Relaxed structures: MgSe/MgS on Zn0.6875Cd0.3125Se(001)

Each layer is strained to the substrate's lattice, and an alloy is one quasirandom cell.

Bulk MgS, strained in its (001) plane (MgS), relaxed in r2SCAN+rVV10:
{"group": "Imm2", "cell": {"a": 4.097, "b": 4.097, "c": 5.448}, "sites": [["Mg", "2b", 0, 0.5, 0.1249], ["S", "2a", 0, 0, 0.8751]]}

A superlattice of the two layers (12 Mg, 6 S and 6 Se atoms), relaxed in r2SCAN:
24
Lattice="4.097 0 0 0 4.097 0 0 0 34.6664" pbc="T T T"
Mg 0 0 0.717
Se 2.048 0 2.243
Mg 2.048 2.049 3.772
Se 0 2.049 5.303
Mg 0 0 6.834
Se 2.048 0 8.363
Mg 2.048 2.049 9.892
Se 0 2.049 11.421
Mg 0 0 12.948
Se 2.048 0 14.476
Mg 2.048 2.049 16.003
Se 0 2.048 17.527
Mg 0 0 19.05
S 2.049 0 20.415
Mg 2.049 2.048 21.774
S 0 2.048 23.131
Mg 0 0 24.488
S 2.049 0 25.847
Mg 2.049 2.048 27.206
S 0 2.048 28.566
Mg 0 0 29.927
S 2.049 0 31.287
Mg 2.049 2.048 32.649
S 0 2.048 34.014
